Relaxed structures: Si0.4375Ge0.5625/Si0.625Ge0.375 on Si0.4375Ge0.5625(001)

Each layer is strained to the substrate's lattice, and an alloy is one quasirandom cell.

Bulk Si0.625Ge0.375, strained in its (001) plane (12 Ge and 20 Si atoms), relaxed in r2SCAN+rVV10:
32
Lattice="7.856 0 0 0 7.856 0 0 0 10.9349" pbc="T T T"
Si 0.008 0.004 0.737
Si 0.029 3.926 0.709
Ge 3.898 3.952 0.686
Ge 3.921 7.833 0.715
Si 5.918 0.025 2.067
Si 1.939 3.935 2.085
Ge 5.919 3.902 2.066
Si 1.939 7.849 2.086
Si 5.903 1.938 3.443
Si 1.953 1.959 3.416
Si 1.949 5.897 3.423
Ge 5.907 5.918 3.451
Si 3.924 1.955 4.737
Si 0.004 1.955 4.79
Si 0.037 5.898 4.812
Si 3.892 5.899 4.758
Ge 3.919 0.003 6.14
Si 0.029 3.927 6.121
Ge 3.896 3.923 6.111
Si 0.008 7.854 6.148
Si 1.938 0.024 7.502
Si 1.938 3.903 7.501
Ge 5.918 3.959 7.496
Si 5.916 7.827 7.497
Si 1.947 1.959 8.837
Ge 5.908 1.938 8.863
Ge 1.974 5.896 8.858
Si 5.882 5.918 8.886
Ge 3.891 1.956 10.222
Si 3.945 5.902 10.23
Ge 0.039 1.957 10.281
Ge 7.837 5.901 10.286

A superlattice of the two layers (43 Ge and 53 Si atoms), relaxed in r2SCAN:
96
Lattice="7.856 0 0 0 7.856 0 0 0 33.0235" pbc="T T T"
Si 7.844 0.004 0.69
Ge 0.003 3.92 0.661
Ge 3.924 3.929 0.672
Ge 3.942 7.853 0.69
Ge 1.954 3.942 2.112
Ge 5.901 3.946 2.101
Ge 1.935 7.843 2.091
Si 5.92 7.838 2.059
Si 5.925 5.932 3.445
Ge 5.9 1.922 3.483
Ge 1.958 1.957 3.531
Si 1.933 5.9 3.482
Ge 3.938 5.907 4.806
Si 7.848 5.927 4.826
Si 7.845 1.932 4.892
Si 3.941 1.951 4.869
Ge 3.961 3.915 6.232
Ge 7.823 3.946 6.202
Si 7.854 7.84 6.23
Ge 3.929 0.014 6.262
Ge 1.952 3.95 7.629
Si 5.905 3.951 7.627
Si 1.931 7.833 7.601
Si 5.925 7.833 7.601
Si 5.901 5.9 8.949
Ge 1.926 1.923 9.011
Ge 5.931 1.956 8.978
Si 1.955 5.93 8.979
Ge 3.938 5.909 10.329
Ge 3.939 1.95 10.395
Si 7.845 1.93 10.415
Ge 7.846 5.927 10.355
Ge 7.855 3.914 11.749
Si 7.821 0.011 11.778
Ge 3.929 3.949 11.78
Ge 3.965 7.836 11.819
Ge 1.95 3.956 13.198
Ge 5.906 3.955 13.201
Ge 1.922 7.829 13.164
Si 5.934 7.832 13.192
Ge 5.905 1.936 14.591
Ge 1.953 1.952 14.592
Si 1.921 5.905 14.581
Si 5.938 5.92 14.572
Si 3.924 1.95 15.943
Ge 3.929 5.91 15.902
Si 0.006 1.958 15.989
Si 0.002 5.901 15.961
Si 0.003 0 17.322
Si 0.026 3.931 17.294
Ge 3.901 3.907 17.309
Ge 3.926 0.024 17.352
Si 1.928 0.003 18.697
Si 5.928 0.023 18.687
Si 1.93 3.926 18.692
Ge 5.926 3.904 18.679
Si 1.942 1.96 20.036
Si 1.948 5.896 20.024
Si 5.914 1.94 20.058
Ge 5.908 5.917 20.068
Si 3.925 1.955 21.344
Si 0.003 1.957 21.417
Si 0.04 5.897 21.424
Si 3.889 5.899 21.367
Si 0.029 3.93 22.739
Ge 3.896 3.922 22.723
Ge 3.918 0.003 22.751
Si 0.008 7.851 22.766
Si 1.938 0.023 24.119
Si 1.938 3.904 24.117
Ge 5.917 3.96 24.113
Si 5.915 7.825 24.115
Ge 5.909 1.938 25.483
Si 1.947 1.96 25.454
Ge 1.975 5.895 25.479
Si 5.882 5.917 25.507
Ge 3.889 1.958 26.841
Ge 0.041 1.957 26.904
Si 3.944 5.899 26.85
Ge 7.838 5.9 26.912
Ge 3.896 3.951 28.246
Si 0.01 0.005 28.301
Si 0.031 3.924 28.274
Ge 3.918 7.833 28.265
Si 5.909 0.028 29.619
Ge 5.917 3.898 29.626
Si 1.94 3.936 29.656
Si 1.946 7.847 29.65
Si 5.893 1.933 31.004
Si 1.961 1.956 30.983
Si 1.952 5.9 30.997
Ge 5.902 5.922 30.999
Si 0.002 1.928 32.333
Si 3.924 1.956 32.321
Si 3.904 5.898 32.33
Si 0.024 5.923 32.363
